Relaxed point defects in LiZnGe3N5 (P21)

Each is one defect in a periodic cell, named by the atoms that it adds and removes. Nearby atoms may have rearranged, and its site needn't be the most stable one. Unless it was free, the lattice is the bulk crystal's, which may come from another functional.

C in place of one N atom (CGe24Li8N39Zn8, charge +1, atomic moments summing to 1.3 μB), loosely relaxed in r2SCAN:
80
Lattice="-2.7851 5.1175 -7.8438 -2.7851 -5.1175 -7.8438 -11.1217 0 -0.0035" pbc="T T T"
N -15.65 -0.544 -14.151
Li -12.035 -0.014 -14.161
N -10.071 -0.553 -14.144
Li -6.461 0.002 -14.143
Ge -14.844 -0.024 -12.62
Ge -9.28 -0.019 -12.604
N -13.096 -0.695 -12.378
N -7.538 -0.692 -12.363
N -14.733 1.875 -12.447
N -9.181 1.874 -12.41
N -11.944 1.87 -11.176
N -6.393 1.866 -11.185
N -10.303 -0.687 -11.14
N -4.737 -0.682 -11.136
Ge -12.068 -0.005 -10.967
Ge -4.658 2.554 -11.011
Ge -10.198 -2.585 -10.93
Ge -4.633 -2.582 -10.934
Ge -6.52 -0.007 -10.936
Ge -10.187 2.541 -10.938
N -9.384 -3.101 -9.403
N -3.825 -3.092 -9.395
Li -13.001 -2.579 -9.403
Li -7.441 -2.561 -9.378
N -12.85 -0.514 -9.395
N -7.303 -0.529 -9.386
C -3.902 1.949 -9.367
N -9.393 2.015 -9.401
Li -12.879 2.55 -9.401
Li -7.437 2.541 -9.391
Zn -3.61 -0.062 -9.308
Zn -9.199 0.025 -9.334
Ge -11.977 -5.082 -7.853
Ge -6.432 -5.077 -7.855
N -11.975 -3.239 -7.854
Ge -10.277 -2.529 -7.861
Ge -4.722 -2.529 -7.851
N -10.279 -0.686 -7.879
N -4.72 -0.675 -7.852
Ge -10.269 2.605 -7.854
N -10.28 4.444 -7.87
N -4.716 4.439 -7.862
N -6.417 -3.24 -7.833
Ge -6.422 0.034 -7.837
Ge -11.959 0.05 -7.829
N -11.966 1.886 -7.822
N -6.405 1.881 -7.818
Ge -4.716 2.599 -7.729
Zn -13.049 -2.534 -6.392
Zn -7.492 -2.535 -6.367
Zn -13.041 2.583 -6.352
N -9.38 -3.105 -6.318
N -3.823 -3.095 -6.312
N -12.865 -0.541 -6.307
N -7.3 -0.543 -6.295
Li -9.25 -0.017 -6.313
Li -3.687 -0.012 -6.287
N -9.381 2.012 -6.311
Zn -7.497 2.586 -6.345
N -3.809 2.015 -6.228
Ge -10.167 -2.566 -4.779
Ge -4.622 -2.566 -4.771
Ge -12.059 -0.015 -4.775
Ge -6.502 -0.02 -4.758
Ge -10.17 2.544 -4.763
Ge -4.617 2.548 -4.701
N -11.949 1.875 -4.561
N -6.397 1.874 -4.556
N -10.315 -0.692 -4.537
N -4.756 -0.692 -4.524
N -7.523 -0.684 -3.294
N -1.958 -0.669 -3.301
N -9.163 1.865 -3.323
N -3.599 1.866 -3.281
Ge -9.303 -0.015 -3.1
Ge -3.745 -0.014 -3.088
N -10.095 -0.562 -1.553
N -4.525 -0.557 -1.545
Zn -6.418 0.024 -1.492
Zn -0.855 0.032 -1.496

C in place of one N atom (CGe24Li8N39Zn8, atomic moments summing to 0.7 μB), loosely relaxed in r2SCAN:
80
Lattice="-2.7851 5.1175 -7.8438 -2.7851 -5.1175 -7.8438 -11.1217 0 -0.0035" pbc="T T T"
N -15.658 -0.599 -14.158
N -10.086 -0.545 -14.143
Li -12.033 -0.003 -14.149
Li -6.471 -0.02 -14.15
Ge -14.858 -0.034 -12.625
Ge -9.287 -0.025 -12.607
C -14.763 1.89 -12.467
N -13.1 -0.716 -12.374
N -7.54 -0.695 -12.367
N -9.182 1.87 -12.409
N -11.939 1.862 -11.178
N -10.305 -0.683 -11.137
N -4.754 -0.701 -11.137
N -6.426 1.87 -11.133
Ge -4.654 2.545 -10.952
Ge -10.195 -2.576 -10.941
Ge -4.635 -2.584 -10.93
Ge -12.094 -0.017 -10.947
Ge -6.526 -0.014 -10.928
Ge -10.196 2.532 -10.937
N -9.4 -3.108 -9.404
N -3.823 -3.103 -9.394
Li -13.008 -2.572 -9.375
Li -7.443 -2.574 -9.387
N -7.313 -0.552 -9.381
N -12.872 -0.55 -9.391
N -9.392 2.016 -9.399
N -3.846 2.017 -9.406
Li -13.016 2.546 -9.403
Li -7.447 2.552 -9.387
Zn -9.201 0.026 -9.333
Zn -3.648 0.027 -9.343
Ge -4.709 -2.515 -7.852
N -10.282 -0.679 -7.868
N -4.716 -0.676 -7.866
Ge -11.976 0.038 -7.851
Ge -4.725 2.594 -7.853
N -10.272 4.433 -7.862
N -4.717 4.435 -7.857
Ge -6.41 -5.082 -7.843
N -11.953 -3.261 -7.775
N -6.398 -3.239 -7.833
Ge -10.242 -2.514 -7.849
Ge -6.413 0.038 -7.844
N -11.973 1.877 -7.847
N -6.42 1.88 -7.828
Ge -10.275 2.59 -7.849
Ge -11.978 5.108 -7.836
Zn -7.466 -2.534 -6.369
Zn -13.058 2.54 -6.37
Zn -7.495 2.583 -6.364
N -9.343 -3.092 -6.323
N -3.821 -3.101 -6.298
Zn -13.047 -2.538 -6.328
N -12.866 -0.535 -6.299
N -7.298 -0.543 -6.297
Li -9.25 -0.014 -6.306
Li -3.694 -0.017 -6.301
N -9.385 2.007 -6.305
N -3.837 2.001 -6.306
Ge -10.171 -2.565 -4.784
Ge -12.057 -0.027 -4.755
Ge -6.497 -0.024 -4.762
Ge -10.174 2.537 -4.756
Ge -4.611 2.546 -4.759
Ge -4.616 -2.577 -4.747
N -11.954 1.867 -4.558
N -6.392 1.872 -4.559
N -10.292 -0.67 -4.544
N -4.752 -0.697 -4.523
N -7.514 -0.687 -3.292
N -1.967 -0.661 -3.275
N -9.157 1.868 -3.31
N -3.604 1.869 -3.32
Ge -9.292 -0.011 -3.104
Ge -3.743 -0.006 -3.088
N -10.084 -0.528 -1.552
N -4.527 -0.537 -1.54
Zn -6.42 0.015 -1.49
Zn -0.868 0.017 -1.491

C in place of one N atom (CGe24Li8N39Zn8, charge +3), loosely relaxed in r2SCAN:
80
Lattice="-2.7851 5.1175 -7.8438 -2.7851 -5.1175 -7.8438 -11.1217 0 -0.0035" pbc="T T T"
Ge -9.217 0.006 -15.65
N -15.671 -0.554 -14.112
N -10.101 -0.526 -14.102
Li -6.499 -0.296 -14.068
Li -12.044 -0.032 -14.114
Ge -14.861 -0.007 -12.574
Ge -9.291 -0.006 -12.572
N -14.814 1.902 -12.406
N -9.146 1.894 -12.395
N -13.12 -0.681 -12.345
N -7.552 -0.677 -12.318
N -11.951 1.878 -11.186
N -10.316 -0.674 -11.104
N -4.77 -0.669 -11.124
N -6.423 1.879 -11.054
Ge -4.694 -2.56 -11.021
Ge -10.227 -2.562 -10.931
Ge -12.085 0.014 -10.93
Ge -6.549 0.008 -10.872
Ge -10.189 2.539 -10.923
Ge -4.671 2.536 -10.853
Li -13.204 -2.427 -9.667
N -3.916 -3.109 -9.474
N -9.411 -3.126 -9.396
Li -7.45 -2.601 -9.402
N -12.891 -0.508 -9.384
Zn -9.206 0.022 -9.352
N -9.386 1.991 -9.399
Li -13.005 2.487 -9.403
Li -7.457 2.571 -9.352
N -7.314 -0.582 -9.327
Zn -3.658 0.055 -9.325
N -3.823 2.031 -9.348
Ge -4.885 -2.424 -8.092
C -11.943 -3.35 -7.856
Ge -10.033 -2.427 -7.838
N -10.309 -0.651 -7.842
N -4.725 -0.659 -7.833
Ge -12.031 0.039 -7.821
Ge -6.465 0.07 -7.788
N -11.967 1.881 -7.805
N -6.425 1.898 -7.793
Ge -10.227 2.504 -7.826
Ge -4.732 2.612 -7.82
N -10.247 4.363 -7.832
N -4.723 4.464 -7.83
Ge -11.988 4.777 -7.844
N -6.421 -3.253 -7.743
N -12.994 -2.839 -7.721
N -9.408 -3.115 -6.272
N -7.322 -0.547 -6.251
N -9.364 1.991 -6.262
N -3.851 2.068 -6.265
Zn -13.066 2.497 -6.314
Zn -7.487 2.599 -6.319
Zn -7.453 -2.535 -6.243
N -12.921 -0.493 -6.245
Li -9.259 0 -6.25
Li -3.756 0.07 -6.248
Zn -2.395 -2.331 -5.895
Ge -4.545 -2.556 -4.763
Ge -10.18 2.562 -4.755
Ge -10.223 -2.549 -4.732
Ge -12.079 -0.008 -4.71
Ge -6.517 -0.011 -4.718
Ge -4.663 2.556 -4.718
N -11.956 1.88 -4.572
N -10.336 -0.681 -4.507
N -4.784 -0.675 -4.475
N -6.432 1.884 -4.531
N -7.532 -0.681 -3.25
N -1.983 -0.686 -3.256
N -9.195 1.876 -3.28
N -3.636 1.873 -3.308
Ge -9.297 -0.011 -3.095
Ge -3.765 -0.002 -3.059
N -10.124 -0.548 -1.556
N -4.541 -0.514 -1.505
Zn -6.44 -0.017 -1.481
Zn -0.904 0.019 -1.484

C in place of one N atom (CGe24Li8N39Zn8, charge +2, atomic moments summing to 0.7 μB), loosely relaxed in r2SCAN:
80
Lattice="-2.7851 5.1175 -7.8438 -2.7851 -5.1175 -7.8438 -11.1217 0 -0.0035" pbc="T T T"
Ge -9.213 0.011 -15.651
N -15.67 -0.579 -14.106
N -10.097 -0.528 -14.104
Li -6.484 -0.276 -14.076
Li -12.047 -0.024 -14.125
Ge -14.862 -0.012 -12.584
Ge -9.293 -0.001 -12.571
N -14.806 1.897 -12.396
N -9.145 1.896 -12.398
N -13.119 -0.684 -12.348
N -7.552 -0.678 -12.323
N -11.945 1.877 -11.186
N -10.315 -0.676 -11.11
N -4.767 -0.666 -11.119
N -6.419 1.88 -11.056
Ge -4.698 -2.559 -11.025
Ge -10.222 -2.568 -10.919
Ge -12.084 0.012 -10.932
Ge -6.547 0.008 -10.877
Ge -10.187 2.54 -10.924
Ge -4.665 2.539 -10.856
Li -13.191 -2.441 -9.635
N -3.922 -3.115 -9.486
N -9.401 -3.109 -9.39
Li -7.461 -2.592 -9.385
N -12.886 -0.514 -9.39
N -9.388 1.993 -9.398
Li -13.001 2.5 -9.392
Li -7.461 2.573 -9.354
N -7.306 -0.576 -9.33
Zn -9.204 0.021 -9.333
Zn -3.648 0.052 -9.328
N -3.828 2.026 -9.347
Ge -4.864 -2.428 -8.088
C -11.927 -3.365 -7.825
Ge -10.155 -2.446 -7.841
N -4.718 -0.66 -7.833
N -10.297 -0.638 -7.836
Ge -12.022 0.024 -7.819
Ge -6.458 0.069 -7.791
N -11.975 1.866 -7.809
N -6.425 1.899 -7.797
Ge -10.248 2.517 -7.83
Ge -4.731 2.611 -7.819
N -10.251 4.359 -7.834
N -4.721 4.463 -7.828
Ge -11.976 4.898 -7.838
N -6.405 -3.249 -7.736
N -13.048 -2.871 -7.713
N -9.404 -3.104 -6.284
Zn -7.479 -2.53 -6.263
N -7.313 -0.544 -6.255
Li -9.259 -0.007 -6.259
N -9.372 1.99 -6.267
N -3.855 2.057 -6.267
Zn -13.064 2.511 -6.331
Zn -7.498 2.595 -6.325
N -12.923 -0.492 -6.236
Li -3.747 0.066 -6.248
Zn -2.373 -2.345 -5.909
Ge -4.541 -2.559 -4.775
Ge -10.175 2.557 -4.752
Ge -10.212 -2.556 -4.743
Ge -12.073 -0.008 -4.711
Ge -6.517 -0.01 -4.718
Ge -4.665 2.554 -4.723
N -11.954 1.88 -4.567
N -10.333 -0.686 -4.51
N -4.784 -0.677 -4.476
N -6.435 1.886 -4.537
N -7.533 -0.681 -3.257
N -1.982 -0.684 -3.255
N -9.192 1.872 -3.279
N -3.641 1.872 -3.311
Ge -9.307 -0.018 -3.081
Ge -3.764 -0.004 -3.061
N -10.121 -0.579 -1.553
N -4.539 -0.509 -1.504
Zn -6.443 0.002 -1.464
Zn -0.88 0.016 -1.474

C in place of one N atom (CGe54Li18N89Zn18, charge -1), relaxed in r2SCAN:
180
Lattice="8.3366 5.1175 -7.8403 -8.346 5.1175 -7.8455 -2.7757 10.2349 7.842" pbc="T T T"
N 1.04 9.648 -14.147
Li -0.897 10.225 -14.145
N -1.978 9.534 -12.363
N 0.808 9.523 -11.136
N -0.85 12.104 -11.128
Ge -4.631 7.649 -10.929
Ge 0.928 7.649 -10.933
Ge -0.955 10.225 -10.928
Ge 0.947 12.761 -10.944
Ge -0.955 15.337 -10.929
N -3.823 7.134 -9.399
N 1.736 7.128 -9.397
Li -1.876 7.664 -9.384
Li 3.682 7.672 -9.39
N -1.746 9.687 -9.38
N 3.81 9.698 -9.393
N -3.828 12.249 -9.393
N 1.715 12.258 -9.366
Li -1.879 12.784 -9.376
N -1.749 14.81 -9.382
Li -1.879 17.898 -9.382
Zn -3.637 10.254 -9.318
Zn 1.912 10.272 -9.341
N -6.415 6.998 -7.855
Ge 0.852 7.718 -7.853
N -4.722 9.555 -7.864
N 0.848 9.558 -7.861
N -4.717 14.675 -7.861
Ge -6.418 5.155 -7.834
Ge -0.849 5.16 -7.84
Ge 4.714 5.161 -7.838
N -0.84 6.999 -7.833
N 4.712 7.002 -7.837
Ge -4.715 7.707 -7.842
Ge 6.412 7.721 -7.838
Ge -6.416 10.272 -7.838
Ge -0.849 10.276 -7.841
N -0.859 12.117 -7.815
Ge -4.718 12.832 -7.849
Ge 0.839 12.831 -7.837
N 0.844 14.674 -7.845
Ge -0.848 15.385 -7.839
N -0.85 17.224 -7.835
Zn -1.921 7.705 -6.371
Zn 3.641 7.702 -6.367
Zn -1.933 12.814 -6.356
Zn 3.63 12.815 -6.367
Zn -1.929 17.919 -6.369
N -1.738 4.574 -6.296
N 3.822 4.576 -6.295
Li -3.694 5.124 -6.305
Li 1.874 5.108 -6.304
N -3.79 7.145 -6.315
N 1.748 7.135 -6.307
N 7.304 7.138 -6.306
Zn -7.439 7.674 -6.294
N -7.314 9.711 -6.303
N -1.734 9.696 -6.293
N 3.824 9.696 -6.296
Li -3.689 10.221 -6.309
Li 1.874 10.225 -6.307
N 1.739 12.249 -6.29
N -3.824 12.252 -6.303
N -1.741 14.806 -6.29
Li -3.691 15.334 -6.302
N -3.829 17.357 -6.304
Ge -6.506 5.12 -4.77
Ge -0.938 5.092 -4.758
Ge 4.624 5.092 -4.756
Ge -4.634 7.656 -4.771
Ge 0.959 7.66 -4.76
Ge -6.5 10.193 -4.757
Ge -0.937 10.208 -4.755
Ge 4.631 10.207 -4.759
Ge -4.616 12.772 -4.754
Ge -6.503 15.324 -4.76
Ge -0.938 15.325 -4.754
Ge -4.611 17.894 -4.757
Ge 6.529 7.651 -4.748
Ge 0.953 12.776 -4.748
C -6.419 7.017 -4.608
N -0.814 6.986 -4.557
N 4.732 6.987 -4.561
N -6.391 12.104 -4.557
N 4.734 12.105 -4.553
N -6.393 17.22 -4.561
N -0.826 17.211 -4.554
N -4.751 4.396 -4.528
N 0.813 4.42 -4.523
N 0.815 9.537 -4.522
N 6.373 9.535 -4.518
N -4.73 9.566 -4.538
N -0.825 12.102 -4.547
N -4.754 14.652 -4.521
N 0.809 14.651 -4.515
N -1.956 4.429 -3.291
N 3.603 4.427 -3.289
N -3.569 6.982 -3.336
N 1.973 6.98 -3.325
N -1.95 9.548 -3.285
N 3.608 9.544 -3.29
N -7.521 9.568 -3.268
N -9.159 12.102 -3.323
N -3.592 12.102 -3.319
N 1.969 12.094 -3.314
N -7.52 14.664 -3.293
N -1.956 14.66 -3.286
N 3.605 14.661 -3.287
N -3.598 17.205 -3.326
N 1.972 17.206 -3.323
Ge -1.847 2.537 -3.085
Ge -3.746 5.11 -3.109
Ge 1.826 5.103 -3.086
Ge -1.841 7.648 -3.089
Ge 3.724 7.648 -3.088
Ge -3.738 10.219 -3.097
Ge 1.829 10.216 -3.088
Ge -7.406 12.765 -3.09
Ge -1.847 12.767 -3.084
Ge 3.718 12.767 -3.083
Ge -3.737 15.333 -3.089
Ge 1.826 15.336 -3.085
N -1.045 2.017 -1.55
Li -4.667 7.66 -1.558
N -6.605 12.251 -1.552
Li 0.902 2.554 -1.538
N 1.034 4.581 -1.544
Zn -0.858 5.145 -1.481
N -1.035 7.14 -1.547
Li 0.91 7.665 -1.543
N -4.524 9.694 -1.545
N 1.039 9.693 -1.542
Zn -6.425 10.25 -1.485
Zn -0.856 10.256 -1.482
Zn 4.71 10.257 -1.477
N 4.517 12.249 -1.546
N -1.043 12.25 -1.547
Li -4.658 12.781 -1.541
Li 0.905 12.781 -1.538
N -4.521 14.807 -1.54
N 1.042 14.805 -1.538
Zn -6.416 15.376 -1.478
Zn -0.852 15.375 -1.477
N -1.937 4.446 -0.019
Ge -3.632 5.16 -0.011
N -3.629 7.004 0.006
N 1.935 7.002 0.009
Ge -1.933 7.719 -0.007
N -1.932 9.561 -0.014
Ge -3.629 10.274 -0.003
Ge 1.934 10.273 0.004
N -3.629 12.117 0.015
N 1.932 12.116 0.015
Ge -7.495 12.832 -0.006
Ge -1.935 12.832 -0.003
Ge 3.628 12.833 0
N -7.493 14.673 -0.021
N -1.93 14.673 -0.014
N 3.631 14.675 -0.011
Li -0.906 5.105 1.538
N -1.04 7.136 1.539
Zn 0.859 7.688 1.481
N -4.514 9.69 1.546
N 1.044 9.688 1.547
Li -6.464 10.219 1.542
Li -0.904 10.224 1.539
N -6.599 12.24 1.535
N -1.037 12.251 1.539
Zn -4.712 12.819 1.476
Zn 0.857 12.819 1.479
Ge -1.823 7.662 3.087
Ge -3.714 10.209 3.083
Ge -7.384 12.775 3.084
Ge -1.824 12.778 3.087
N -1.967 9.54 3.318
N -3.603 12.105 3.286
N -0.809 12.096 4.518
Ge -0.952 10.219 4.757
N -1.738 9.686 6.299
Zn -3.624 10.262 6.368
